Relaxed structures from a DFT study of the etch step (*Si)(*SiH)2SiF + HF(g) + NH3(g) → (*Si)(*SiH)SiF2 + *SiH2 + NH3(g) (HF breaking the Si-Si chain bond, with NH3 as the proton's relay) on Si(110), with one H on each top Si atom

They can include metastable forms, forms that only their symmetry keeps from distorting, and reference structures, such as a clean host or a free molecule. Many lattices were held, and may come from another functional. Learned potentials proposed many of the starting structures, and made any amorphous part.

A slab (2 F, 27 H, 1 N and 60 Si atoms), relaxed in r2SCAN+rVV10 with the first 24 atoms held:
90
Lattice="11.531 0 0 0 10.8715 0 0 0 27.5" pbc="T T F"
H 0 0.874 6
H 3.844 0.874 6
H 7.687 0.874 6
H 1.922 3.203 6
H 5.766 3.203 6
H 9.609 3.203 6
H 0 6.309 6
H 3.844 6.309 6
H 7.687 6.309 6
H 1.922 8.639 6
H 5.766 8.639 6
H 9.609 8.639 6
Si 0 0 7.214
Si 3.844 0 7.214
Si 7.687 0 7.214
Si 1.922 4.077 7.214
Si 5.766 4.077 7.214
Si 9.609 4.077 7.214
Si 0 5.436 7.214
Si 3.844 5.436 7.214
Si 7.687 5.436 7.214
Si 1.922 9.513 7.214
Si 5.766 9.513 7.214
Si 9.609 9.513 7.214
Si -0.001 1.358 9.127
Si 3.844 1.358 9.127
Si 7.688 1.358 9.127
Si 1.921 2.716 9.125
Si 5.766 2.714 9.12
Si 9.609 2.716 9.127
Si 0 6.797 9.126
Si 3.843 6.799 9.123
Si 7.689 6.798 9.124
Si 1.922 8.156 9.127
Si 5.766 8.155 9.127
Si 9.61 8.155 9.126
Si 3.847 0.001 11.048
Si 7.686 0.002 11.048
Si 1.921 4.079 11.04
Si 5.766 4.085 11.026
Si 9.609 4.078 11.042
Si -0.001 5.437 11.042
Si 3.843 5.436 11.035
Si 7.688 5.437 11.038
Si 1.924 9.514 11.046
Si 5.766 9.511 11.048
Si 9.607 9.512 11.046
Si -0.001 10.87 11.045
Si 3.853 1.37 12.962
Si 7.682 1.368 12.964
Si 11.528 1.362 12.959
Si 1.922 2.714 12.953
Si 5.768 2.743 12.95
Si 9.607 2.721 12.961
Si -0.001 6.798 12.959
Si 3.848 6.787 12.956
Si 7.683 6.782 12.964
Si 1.925 8.149 12.96
Si 5.767 8.15 12.967
Si 9.604 8.148 12.96
Si 1.918 4.092 14.851
Si 5.771 4.109 14.872
Si 9.609 4.086 14.872
Si 3.837 5.439 14.885
Si 7.698 5.442 14.903
Si 11.527 5.429 14.866
Si 1.925 9.524 14.863
Si 5.766 9.518 14.877
Si 9.606 9.521 14.864
Si -0.001 10.861 14.863
Si 3.847 10.865 14.866
Si 7.686 10.865 14.871
H 0.001 0.858 16.08
H 3.832 0.859 16.086
H 7.696 0.858 16.088
F 5.76 3.023 16.084
H 1.903 3.213 16.067
H 9.627 3.209 16.083
H 0.01 6.295 16.084
H 3.782 6.341 16.071
H 7.737 6.349 16.083
H 5.762 8.646 16.091
H 1.926 8.658 16.082
H 9.611 8.654 16.081
F 5.757 5.4 17.674
H 3.267 3.608 17.827
H 5.106 4.724 17.99
H 4.598 2.727 18.152
N 4.115 3.588 18.386
H 3.841 3.548 19.361

A slab (2 F, 27 H, 1 N and 60 Si atoms), relaxed in r2SCAN+rVV10 with the first 24 atoms held:
90
Lattice="11.531 0 0 0 10.8715 0 0 0 27.5" pbc="T T F"
H 0 0.874 6
H 3.844 0.874 6
H 7.687 0.874 6
H 1.922 3.203 6
H 5.766 3.203 6
H 9.609 3.203 6
H 0 6.309 6
H 3.844 6.309 6
H 7.687 6.309 6
H 1.922 8.639 6
H 5.766 8.639 6
H 9.609 8.639 6
Si 0 0 7.214
Si 3.844 0 7.214
Si 7.687 0 7.214
Si 1.922 4.077 7.214
Si 5.766 4.077 7.214
Si 9.609 4.077 7.214
Si 0 5.436 7.214
Si 3.844 5.436 7.214
Si 7.687 5.436 7.214
Si 1.922 9.513 7.214
Si 5.766 9.513 7.214
Si 9.609 9.513 7.214
Si 3.848 1.357 9.131
Si 7.683 1.357 9.129
Si 11.53 1.356 9.126
Si 1.923 2.711 9.123
Si 5.766 2.718 9.125
Si 9.607 2.713 9.124
Si 0 6.801 9.125
Si 3.844 6.8 9.12
Si 7.688 6.799 9.123
Si 1.925 8.158 9.127
Si 5.766 8.156 9.128
Si 9.606 8.157 9.127
Si 1.924 4.077 11.034
Si 5.769 4.071 11.045
Si 9.605 4.075 11.039
Si 3.852 5.428 11.024
Si 7.682 5.431 11.03
Si 11.529 5.428 11.033
Si 1.933 9.52 11.045
Si 9.595 9.516 11.045
Si 11.528 10.859 11.039
Si 3.856 0.015 11.066
Si 7.678 0.016 11.063
Si 5.767 9.513 11.05
Si 11.526 1.353 12.948
Si 1.926 2.691 12.935
Si 3.849 6.777 12.941
Si 11.525 6.794 12.943
Si 1.924 8.134 12.943
Si 3.9 1.411 12.972
Si 7.643 1.402 12.97
Si 9.603 2.706 12.951
Si 7.679 6.765 12.961
Si 5.768 8.142 12.965
Si 9.596 8.138 12.95
Si 5.777 2.855 13.053
Si 1.905 4.101 14.801
Si 11.517 5.43 14.85
Si 1.921 9.506 14.84
Si 9.601 9.513 14.849
Si 3.841 10.848 14.838
Si 11.529 10.846 14.845
Si 7.691 0 14.859
Si 9.615 4.071 14.855
Si 3.83 5.435 14.869
Si 7.72 5.44 14.907
Si 5.774 9.518 14.872
Si 5.781 4.142 15.178
F 5.726 2.615 15.86
H 1.858 3.225 16.037
H 3.638 6.359 16.036
H 0.01 0.835 16.071
H 3.78 0.777 16.108
H 7.726 0.823 16.105
H 9.646 3.204 16.075
H 0.013 6.286 16.077
H 7.883 6.382 16.059
H 1.928 8.657 16.072
H 5.762 8.653 16.093
H 9.607 8.659 16.076
F 5.726 4.662 16.949
H 3.143 3.219 17.243
H 4.363 2.154 17.553
H 4.723 3.799 17.578
N 3.974 3.058 17.83
H 3.72 3.069 18.812

A slab (2 F, 27 H, 1 N and 60 Si atoms), relaxed in r2SCAN+rVV10 with the first 24 atoms held:
90
Lattice="11.531 0 0 0 10.8715 0 0 0 27.5" pbc="T T F"
H 0 0.874 6
H 3.844 0.874 6
H 7.687 0.874 6
H 1.922 3.203 6
H 5.766 3.203 6
H 9.609 3.203 6
H 0 6.309 6
H 3.844 6.309 6
H 7.687 6.309 6
H 1.922 8.639 6
H 5.766 8.639 6
H 9.609 8.639 6
Si 0 0 7.214
Si 3.844 0 7.214
Si 7.687 0 7.214
Si 1.922 4.077 7.214
Si 5.766 4.077 7.214
Si 9.609 4.077 7.214
Si 0 5.436 7.214
Si 3.844 5.436 7.214
Si 7.687 5.436 7.214
Si 1.922 9.513 7.214
Si 5.766 9.513 7.214
Si 9.609 9.513 7.214
Si 0 1.355 9.127
Si 3.847 1.357 9.129
Si 7.683 1.357 9.128
Si 1.923 2.713 9.125
Si 5.765 2.718 9.125
Si 9.608 2.712 9.124
Si 0 6.801 9.125
Si 3.842 6.8 9.122
Si 7.688 6.8 9.122
Si 1.924 8.159 9.127
Si 5.765 8.155 9.125
Si 9.607 8.158 9.127
Si 1.922 4.078 11.038
Si 5.765 4.071 11.044
Si 9.608 4.078 11.036
Si -0.001 5.431 11.034
Si 3.85 5.429 11.026
Si 7.68 5.428 11.026
Si 1.933 9.515 11.049
Si 5.764 9.515 11.043
Si 9.597 9.515 11.048
Si 0 10.859 11.043
Si 3.85 0.016 11.063
Si 7.679 0.014 11.061
Si 0 1.357 12.949
Si 9.606 2.709 12.946
Si 3.885 1.418 12.96
Si 7.643 1.416 12.957
Si 1.922 2.713 12.95
Si 5.765 2.853 13.049
Si -0.001 6.786 12.953
Si 3.851 6.761 12.958
Si 7.68 6.762 12.957
Si 1.929 8.129 12.952
Si 5.765 8.131 12.95
Si 9.601 8.13 12.951
Si 3.822 0.021 14.847
Si 7.705 0.022 14.845
Si 1.927 9.515 14.84
Si 9.601 9.517 14.839
Si 5.764 9.584 14.795
Si -0.001 10.85 14.848
Si 1.907 4.072 14.86
Si 9.622 4.067 14.856
Si 3.831 5.402 14.882
Si 7.7 5.399 14.879
Si 11.528 5.421 14.861
Si 5.764 4.085 15.204
F 5.765 2.581 15.859
H 3.671 6.358 16.04
H 7.865 6.353 16.037
H 5.763 8.749 16.049
H 3.805 0.819 16.107
H 7.723 0.823 16.103
H 11.53 0.833 16.077
H 1.895 3.2 16.076
H 9.633 3.197 16.073
H 11.517 6.288 16.082
H 1.939 8.669 16.077
H 9.588 8.67 16.075
F 5.763 4.595 16.986
H 5.805 7.593 17.071
H 5.781 5.897 17.451
N 5.804 6.92 17.856
H 4.983 7.09 18.431
H 6.65 7.057 18.402

A slab (2 F, 27 H, 1 N and 60 Si atoms), relaxed in r2SCAN+rVV10 with the first 24 atoms held:
90
Lattice="11.531 0 0 0 10.8715 0 0 0 27.5" pbc="T T F"
H 0 0.874 6
H 3.844 0.874 6
H 7.687 0.874 6
H 1.922 3.203 6
H 5.766 3.203 6
H 9.609 3.203 6
H 0 6.309 6
H 3.844 6.309 6
H 7.687 6.309 6
H 1.922 8.639 6
H 5.766 8.639 6
H 9.609 8.639 6
Si 0 0 7.214
Si 3.844 0 7.214
Si 7.687 0 7.214
Si 1.922 4.077 7.214
Si 5.766 4.077 7.214
Si 9.609 4.077 7.214
Si 0 5.436 7.214
Si 3.844 5.436 7.214
Si 7.687 5.436 7.214
Si 1.922 9.513 7.214
Si 5.766 9.513 7.214
Si 9.609 9.513 7.214
Si 3.853 1.363 9.128
Si 7.679 1.361 9.133
Si 11.52 1.372 9.113
Si 1.925 2.709 9.121
Si 9.598 2.719 9.12
Si 0.003 6.794 9.121
Si 3.851 6.791 9.124
Si 7.687 6.791 9.125
Si 9.61 8.15 9.122
Si 1.928 8.154 9.122
Si 5.769 8.155 9.124
Si 5.764 2.731 9.155
Si 11.515 0.023 11.026
Si 1.929 4.059 11.042
Si 9.604 4.06 11.047
Si 0.004 5.406 11.018
Si 3.849 5.414 11.032
Si 7.681 5.414 11.03
Si 5.772 9.53 11.031
Si 9.603 9.516 11.031
Si 1.913 9.573 10.995
Si 3.858 0.028 11.061
Si 7.693 0.014 11.062
Si 5.774 4.049 11.127
Si 3.778 6.898 12.841
Si 7.659 6.767 12.934
Si 11.529 6.794 12.895
Si 9.597 8.111 12.912
Si 1.861 8.218 12.882
Si 5.756 8.152 12.928
Si 7.692 1.338 13.014
Si 0.014 1.362 12.96
Si 3.902 1.369 13.005
Si 1.958 2.7 12.967
Si 9.617 2.703 12.974
Si 5.811 2.758 13.129
Si 1.919 4.101 14.849
Si 9.66 4.112 14.849
Si 0.023 5.463 14.813
Si 3.6 5.705 14.811
Si 9.642 9.436 14.825
Si 1.908 9.509 14.833
Si 11.519 10.84 14.845
H 5.033 5.22 14.904
Si 7.732 5.437 14.863
Si 5.764 9.468 14.859
Si 3.846 10.817 14.879
Si 7.723 10.751 14.878
Si 6.079 3.767 15.372
F 4.667 3.108 15.907
H 0.032 6.334 16.03
H 7.865 6.391 16.021
H 3.516 6.585 16.018
H 1.877 8.601 16.021
H 9.685 8.565 16.04
H 3.818 0.742 16.138
H 11.488 0.82 16.075
F 7.079 2.697 16.084
H 1.937 3.322 16.12
H 9.72 3.286 16.092
H 5.75 8.559 16.051
H 7.797 0.58 16.184
N 5.981 4.697 17.275
H 5.493 5.59 17.262
H 6.915 4.859 17.639
H 5.487 4.069 17.903

A slab (2 F, 27 H, 1 N and 60 Si atoms), relaxed in r2SCAN+rVV10 with the first 24 atoms held:
90
Lattice="11.531 0 0 0 10.8715 0 0 0 27.5" pbc="T T F"
H 0 0.874 6
H 3.844 0.874 6
H 7.687 0.874 6
H 1.922 3.203 6
H 5.766 3.203 6
H 9.609 3.203 6
H 0 6.309 6
H 3.844 6.309 6
H 7.687 6.309 6
H 1.922 8.639 6
H 5.766 8.639 6
H 9.609 8.639 6
Si 0 0 7.214
Si 3.844 0 7.214
Si 7.687 0 7.214
Si 1.922 4.077 7.214
Si 5.766 4.077 7.214
Si 9.609 4.077 7.214
Si 0 5.436 7.214
Si 3.844 5.436 7.214
Si 7.687 5.436 7.214
Si 1.922 9.513 7.214
Si 5.766 9.513 7.214
Si 9.609 9.513 7.214
Si 3.842 1.358 9.127
Si 7.687 1.358 9.127
Si 11.53 1.358 9.126
Si 1.92 2.716 9.123
Si 5.765 2.715 9.124
Si 9.608 2.717 9.127
Si 3.843 6.798 9.123
Si 7.687 6.797 9.125
Si 11.53 6.796 9.126
Si 1.92 8.154 9.126
Si 5.765 8.155 9.126
Si 9.609 8.155 9.127
Si -0.001 0.001 11.046
Si 3.839 0 11.046
Si 1.919 4.078 11.034
Si 5.764 4.082 11.036
Si 9.609 4.077 11.043
Si 3.84 5.435 11.036
Si 7.688 5.436 11.041
Si 11.529 5.436 11.044
Si 1.918 9.51 11.045
Si 5.763 9.514 11.045
Si 9.609 9.511 11.046
Si 7.687 10.87 11.046
Si 5.762 2.711 12.949
Si 0.003 1.367 12.96
Si 3.831 1.366 12.961
Si 7.689 1.36 12.963
Si 1.918 2.739 12.959
Si 9.609 2.721 12.963
Si 3.84 6.788 12.954
Si 7.683 6.798 12.956
Si 11.529 6.78 12.973
Si 1.916 8.146 12.96
Si 9.613 8.148 12.963
Si 5.759 8.152 12.963
Si 5.757 4.113 14.83
Si 1.912 4.084 14.889
Si 9.611 4.084 14.875
Si 3.827 5.438 14.881
Si 7.693 5.431 14.868
Si 11.528 5.43 14.9
Si 1.918 9.514 14.869
Si 5.762 9.524 14.868
Si 9.608 9.521 14.867
Si 0.001 10.862 14.864
Si 3.836 10.861 14.863
Si 7.686 10.862 14.87
H 1.914 3.131 16.033
H 0.002 0.857 16.082
H 3.835 0.858 16.082
H 7.686 0.862 16.084
H 9.594 3.207 16.085
H 3.875 6.329 16.075
H 7.673 6.303 16.082
H 11.51 6.318 16.096
H 1.919 8.646 16.085
H 5.758 8.655 16.085
H 9.612 8.654 16.084
F 5.749 3.162 16.166
H 4.358 3.208 17.693
F 1.994 5.199 17.803
H 2.627 4.474 18.035
H 3.089 2.424 18.356
N 3.602 3.3 18.368
H 4.022 3.391 19.286

A slab (2 F, 27 H, 1 N and 60 Si atoms), relaxed in r2SCAN+rVV10 with the first 24 atoms held:
90
Lattice="11.531 0 0 0 10.8715 0 0 0 27.5" pbc="T T F"
H 0 0.874 6
H 3.844 0.874 6
H 7.687 0.874 6
H 1.922 3.203 6
H 5.766 3.203 6
H 9.609 3.203 6
H 0 6.309 6
H 3.844 6.309 6
H 7.687 6.309 6
H 1.922 8.639 6
H 5.766 8.639 6
H 9.609 8.639 6
Si 0 0 7.214
Si 3.844 0 7.214
Si 7.687 0 7.214
Si 1.922 4.077 7.214
Si 5.766 4.077 7.214
Si 9.609 4.077 7.214
Si 0 5.436 7.214
Si 3.844 5.436 7.214
Si 7.687 5.436 7.214
Si 1.922 9.513 7.214
Si 5.766 9.513 7.214
Si 9.609 9.513 7.214
Si 0 1.358 9.126
Si 3.842 1.358 9.127
Si 7.688 1.358 9.127
Si 1.921 2.716 9.124
Si 5.765 2.714 9.122
Si 9.609 2.716 9.126
Si -0.001 6.795 9.126
Si 3.843 6.798 9.123
Si 7.687 6.798 9.125
Si 1.92 8.154 9.127
Si 5.765 8.155 9.126
Si 9.61 8.154 9.127
Si 0 0.001 11.047
Si 3.839 -0.001 11.047
Si 1.92 4.077 11.037
Si 5.764 4.083 11.033
Si 9.61 4.076 11.043
Si 0 5.435 11.043
Si 3.841 5.435 11.036
Si 7.689 5.435 11.04
Si 1.919 9.51 11.046
Si 5.764 9.514 11.045
Si 9.611 9.511 11.046
Si 7.689 10.869 11.044
Si 5.764 2.709 12.942
Si 0.007 1.367 12.962
Si 3.832 1.365 12.961
Si 7.692 1.359 12.96
Si 1.92 2.741 12.966
Si 9.612 2.72 12.962
Si 0.001 6.777 12.973
Si 3.843 6.791 12.954
Si 7.686 6.797 12.955
Si 1.916 8.146 12.962
Si 9.615 8.147 12.962
Si 5.762 8.153 12.962
Si 5.761 4.109 14.822
Si 1.918 4.086 14.898
Si 9.615 4.083 14.875
Si 0.001 5.43 14.902
Si 3.833 5.438 14.877
Si 7.696 5.429 14.866
Si 1.919 9.514 14.871
Si 5.763 9.526 14.866
Si 9.61 9.521 14.866
Si 0.001 10.862 14.865
Si 3.837 10.862 14.865
Si 7.688 10.863 14.867
H -0.001 0.857 16.083
H 3.836 0.859 16.083
H 7.689 0.863 16.081
H 1.934 3.141 16.051
H 9.595 3.205 16.084
H 3.889 6.327 16.074
H 7.672 6.299 16.082
H 11.505 6.326 16.091
H 1.921 8.644 16.085
H 5.762 8.658 16.083
H 9.611 8.654 16.084
F 5.751 3.153 16.154
H 4.336 3.317 17.685
F 1.917 5.26 17.766
H 2.662 4.665 18.034
N 3.832 3.731 18.466
H 3.483 2.97 19.04
H 4.516 4.236 19.02

A slab (2 F, 27 H, 1 N and 60 Si atoms), relaxed in r2SCAN+rVV10 with the first 24 atoms held:
90
Lattice="11.531 0 0 0 10.8715 0 0 0 27.5" pbc="T T F"
H 0 0.874 6
H 3.844 0.874 6
H 7.687 0.874 6
H 1.922 3.203 6
H 5.766 3.203 6
H 9.609 3.203 6
H 0 6.309 6
H 3.844 6.309 6
H 7.687 6.309 6
H 1.922 8.639 6
H 5.766 8.639 6
H 9.609 8.639 6
Si 0 0 7.214
Si 3.844 0 7.214
Si 7.687 0 7.214
Si 1.922 4.077 7.214
Si 5.766 4.077 7.214
Si 9.609 4.077 7.214
Si 0 5.436 7.214
Si 3.844 5.436 7.214
Si 7.687 5.436 7.214
Si 1.922 9.513 7.214
Si 5.766 9.513 7.214
Si 9.609 9.513 7.214
Si -0.001 1.357 9.126
Si 3.844 1.358 9.128
Si 7.687 1.358 9.127
Si 1.921 2.715 9.125
Si 5.766 2.715 9.124
Si 9.609 2.716 9.126
Si 0 6.797 9.125
Si 3.843 6.799 9.122
Si 7.688 6.797 9.124
Si 1.922 8.156 9.127
Si 5.766 8.154 9.125
Si 9.608 8.155 9.127
Si 3.846 0.002 11.049
Si 7.684 0.005 11.05
Si 1.921 4.076 11.04
Si 5.766 4.081 11.036
Si 9.609 4.077 11.041
Si 0 5.435 11.04
Si 3.843 5.433 11.032
Si 7.688 5.434 11.038
Si 1.923 9.515 11.045
Si 5.766 9.513 11.043
Si 9.604 9.513 11.046
Si 11.528 10.869 11.044
Si 3.851 1.371 12.965
Si 7.682 1.374 12.964
Si 11.528 1.361 12.958
Si 1.921 2.715 12.956
Si 5.766 2.749 12.973
Si 9.608 2.723 12.962
Si 3.846 6.781 12.952
Si 7.684 6.779 12.963
Si 11.529 6.792 12.958
Si 1.924 8.143 12.955
Si 5.766 8.143 12.955
Si 9.604 8.146 12.958
Si 5.773 9.531 14.847
Si 7.693 0.001 14.868
Si 1.914 4.08 14.864
Si 5.765 4.109 14.909
Si 9.607 4.086 14.874
Si 3.827 5.432 14.879
Si 7.696 5.442 14.904
Si 11.528 5.424 14.865
Si 1.925 9.52 14.855
Si 9.607 9.518 14.862
Si -0.001 10.858 14.861
Si 3.844 10.865 14.869
H 3.754 6.359 16.045
H 3.841 0.85 16.093
H 0.004 0.851 16.081
H 7.688 0.857 16.091
F 5.758 3.051 16.13
H 1.908 3.206 16.077
H 9.623 3.208 16.082
H 0.006 6.298 16.078
H 7.749 6.358 16.077
H 1.922 8.652 16.077
H 5.794 8.652 16.059
H 9.609 8.653 16.081
F 5.751 5.427 17.686
H 4.67 8.263 17.78
H 5.267 6.23 17.992
N 4.488 7.52 18.449
H 3.486 7.365 18.462
H 4.761 7.857 19.366

A slab (2 F, 27 H, 1 N and 60 Si atoms), relaxed in r2SCAN+rVV10 with the first 24 atoms held:
90
Lattice="11.531 0 0 0 10.8715 0 0 0 27.5" pbc="T T F"
H 0 0.874 6
H 3.844 0.874 6
H 7.687 0.874 6
H 1.922 3.203 6
H 5.766 3.203 6
H 9.609 3.203 6
H 0 6.309 6
H 3.844 6.309 6
H 7.687 6.309 6
H 1.922 8.639 6
H 5.766 8.639 6
H 9.609 8.639 6
Si 0 0 7.214
Si 3.844 0 7.214
Si 7.687 0 7.214
Si 1.922 4.077 7.214
Si 5.766 4.077 7.214
Si 9.609 4.077 7.214
Si 0 5.436 7.214
Si 3.844 5.436 7.214
Si 7.687 5.436 7.214
Si 1.922 9.513 7.214
Si 5.766 9.513 7.214
Si 9.609 9.513 7.214
Si 0 1.358 9.127
Si 3.843 1.358 9.127
Si 7.688 1.359 9.125
Si 1.921 2.716 9.126
Si 5.765 2.714 9.123
Si 9.61 2.716 9.125
Si 0.001 6.796 9.126
Si 3.843 6.798 9.125
Si 7.688 6.799 9.122
Si 1.921 8.156 9.128
Si 5.766 8.155 9.126
Si 9.61 8.155 9.126
Si 3.846 0.001 11.048
Si 7.689 0.001 11.043
Si 11.529 0.001 11.048
Si 1.922 4.077 11.042
Si 5.767 4.084 11.032
Si 9.61 4.078 11.039
Si 0.001 5.435 11.043
Si 3.843 5.436 11.039
Si 7.689 5.436 11.033
Si 1.921 9.516 11.046
Si 5.768 9.514 11.046
Si 9.609 9.509 11.047
Si 3.848 1.367 12.964
Si 7.694 1.371 12.955
Si 11.527 1.369 12.962
Si 1.923 2.721 12.963
Si 5.771 2.73 12.955
Si 9.61 2.738 12.968
Si -0.001 6.787 12.965
Si 3.846 6.798 12.954
Si 7.683 6.766 12.964
Si 5.774 8.145 12.96
Si 9.603 8.136 12.957
Si 1.918 8.15 12.959
Si 7.692 10.855 14.847
Si 1.923 4.087 14.872
Si 5.768 4.114 14.858
Si 9.609 4.086 14.897
Si 0 5.424 14.88
Si 3.836 5.441 14.871
Si 7.699 5.444 14.919
Si 1.922 9.521 14.864
Si 5.766 9.518 14.865
Si 9.611 9.511 14.859
Si 3.845 10.862 14.866
Si 11.528 10.86 14.862
H 7.687 6.411 16.048
H 11.521 0.849 16.085
H 3.843 0.854 16.086
H 7.702 0.856 16.061
F 5.707 3.114 16.146
H 1.937 3.213 16.085
H 9.64 3.171 16.074
H 0.013 6.305 16.087
H 3.836 6.318 16.081
H 1.921 8.654 16.082
H 5.772 8.658 16.087
H 9.606 8.654 16.084
F 7.996 4.594 17.839
H 6.507 2.067 17.904
H 7.753 3.678 18.134
H 8.001 1.545 18.319
N 7.299 2.251 18.511
H 6.999 2.139 19.473

A slab (2 F, 24 H and 60 Si atoms), relaxed in r2SCAN+rVV10 with the first 24 atoms held:
86
Lattice="11.531 0 0 0 10.8715 0 0 0 27.5" pbc="T T F"
H 0 0.874 6
H 3.844 0.874 6
H 7.687 0.874 6
H 1.922 3.203 6
H 5.766 3.203 6
H 9.609 3.203 6
H 0 6.309 6
H 3.844 6.309 6
H 7.687 6.309 6
H 1.922 8.639 6
H 5.766 8.639 6
H 9.609 8.639 6
Si 0 0 7.214
Si 3.844 0 7.214
Si 7.687 0 7.214
Si 1.922 4.077 7.214
Si 5.766 4.077 7.214
Si 9.609 4.077 7.214
Si 0 5.436 7.214
Si 3.844 5.436 7.214
Si 7.687 5.436 7.214
Si 1.922 9.513 7.214
Si 5.766 9.513 7.214
Si 9.609 9.513 7.214
Si 0.015 1.372 9.115
Si 3.845 1.361 9.132
Si 7.682 1.364 9.122
Si 1.932 2.724 9.124
Si 5.766 2.724 9.146
Si 9.61 2.708 9.12
Si 3.845 6.79 9.134
Si 7.681 6.793 9.124
Si 11.528 6.79 9.121
Si 1.919 8.148 9.122
Si 5.761 8.154 9.123
Si 9.608 8.153 9.123
Si 0.019 0.034 11.036
Si 7.678 0.011 11.038
Si 9.604 4.058 11.037
Si 7.693 5.422 11.035
Si 11.523 5.412 11.024
Si 1.919 9.503 11.037
Si 5.755 9.523 11.031
Si 9.629 9.571 10.997
Si 1.926 4.066 11.054
Si 5.761 4.066 11.095
Si 3.846 5.421 11.053
Si 3.828 10.869 11.05
Si 11.515 6.793 12.908
Si 7.76 6.887 12.855
Si 1.928 8.094 12.921
Si 5.791 8.148 12.926
Si 9.662 8.234 12.894
Si 3.81 1.3 13.012
Si 7.677 1.336 12.983
Si 11.522 1.387 12.968
Si 1.921 2.727 12.991
Si 5.741 2.667 13.013
Si 9.574 2.727 12.978
Si 3.884 6.765 12.974
Si 11.466 5.46 14.827
Si 1.878 9.424 14.825
Si 9.637 9.543 14.849
Si 0.028 10.864 14.848
Si 1.848 4.136 14.878
Si 9.538 4.128 14.867
Si 3.802 5.451 14.935
Si 7.941 5.837 14.906
Si 5.784 9.456 14.858
Si 3.812 10.712 14.886
Si 7.683 10.832 14.885
Si 5.291 3.633 15.13
H 6.525 5.578 15.28
F 4.294 2.618 15.886
H 8.409 6.82 15.921
H 11.463 6.346 16.031
H 1.824 8.555 16.04
H 5.813 8.551 16.048
H 0.074 0.838 16.08
H 7.667 0.833 16.096
H 1.771 3.293 16.104
H 9.525 3.308 16.113
H 3.81 6.336 16.137
H 9.694 8.665 16.053
H 3.734 0.51 16.205
F 6.524 3.493 16.152

A slab (2 F, 24 H and 60 Si atoms), relaxed in r2SCAN+rVV10 with the first 24 atoms held:
86
Lattice="11.531 0 0 0 10.8715 0 0 0 27.5" pbc="T T F"
H 0 0.874 6
H 3.844 0.874 6
H 7.687 0.874 6
H 1.922 3.203 6
H 5.766 3.203 6
H 9.609 3.203 6
H 0 6.309 6
H 3.844 6.309 6
H 7.687 6.309 6
H 1.922 8.639 6
H 5.766 8.639 6
H 9.609 8.639 6
Si 0 0 7.214
Si 3.844 0 7.214
Si 7.687 0 7.214
Si 1.922 4.077 7.214
Si 5.766 4.077 7.214
Si 9.609 4.077 7.214
Si 0 5.436 7.214
Si 3.844 5.436 7.214
Si 7.687 5.436 7.214
Si 1.922 9.513 7.214
Si 5.766 9.513 7.214
Si 9.609 9.513 7.214
Si 0.016 1.375 9.113
Si 3.847 1.363 9.132
Si 7.68 1.365 9.123
Si 1.933 2.726 9.125
Si 9.609 2.709 9.119
Si 3.845 6.785 9.136
Si 7.679 6.792 9.121
Si 11.528 6.79 9.121
Si 1.92 8.143 9.118
Si 5.76 8.153 9.124
Si 9.607 8.152 9.121
Si 5.767 2.73 9.154
Si 0.024 0.031 11.028
Si 7.675 0.014 11.04
Si 9.603 4.061 11.034
Si 7.692 5.43 11.036
Si 11.525 5.411 11.023
Si 1.919 9.499 11.029
Si 5.752 9.526 11.031
Si 9.63 9.578 10.988
Si 3.823 10.868 11.047
Si 1.924 4.061 11.059
Si 5.763 4.061 11.119
Si 3.847 5.416 11.057
Si 7.778 6.933 12.832
Si 11.522 6.794 12.907
Si 1.931 8.099 12.918
Si 5.783 8.157 12.931
Si 9.681 8.251 12.888
Si 3.799 1.29 13.011
Si 7.672 1.341 12.985
Si 11.522 1.362 12.972
Si 1.913 2.718 12.997
Si 5.719 2.652 13.042
Si 9.587 2.711 12.962
Si 3.879 6.765 12.973
H 6.526 4.952 14.326
Si 7.809 5.625 14.723
Si 9.573 4.113 14.843
Si 11.476 5.468 14.831
Si 1.873 9.416 14.832
Si 1.849 4.13 14.885
Si 3.786 5.457 14.933
Si 5.767 9.47 14.865
Si 9.614 9.523 14.857
Si 3.793 10.723 14.893
Si 0.012 10.842 14.865
Si 7.674 10.834 14.884
Si 5.332 3.694 15.143
F 4.376 2.642 15.918
H 11.462 6.349 16.038
H 7.549 6.356 15.99
H 1.824 8.534 16.038
H 9.625 8.587 16.022
H 0.063 0.829 16.087
H 7.667 0.839 16.095
H 1.78 3.288 16.114
H 9.511 3.309 16.097
H 3.776 6.354 16.128
H 5.8 8.567 16.055
H 3.708 0.549 16.197
F 6.511 3.685 16.25
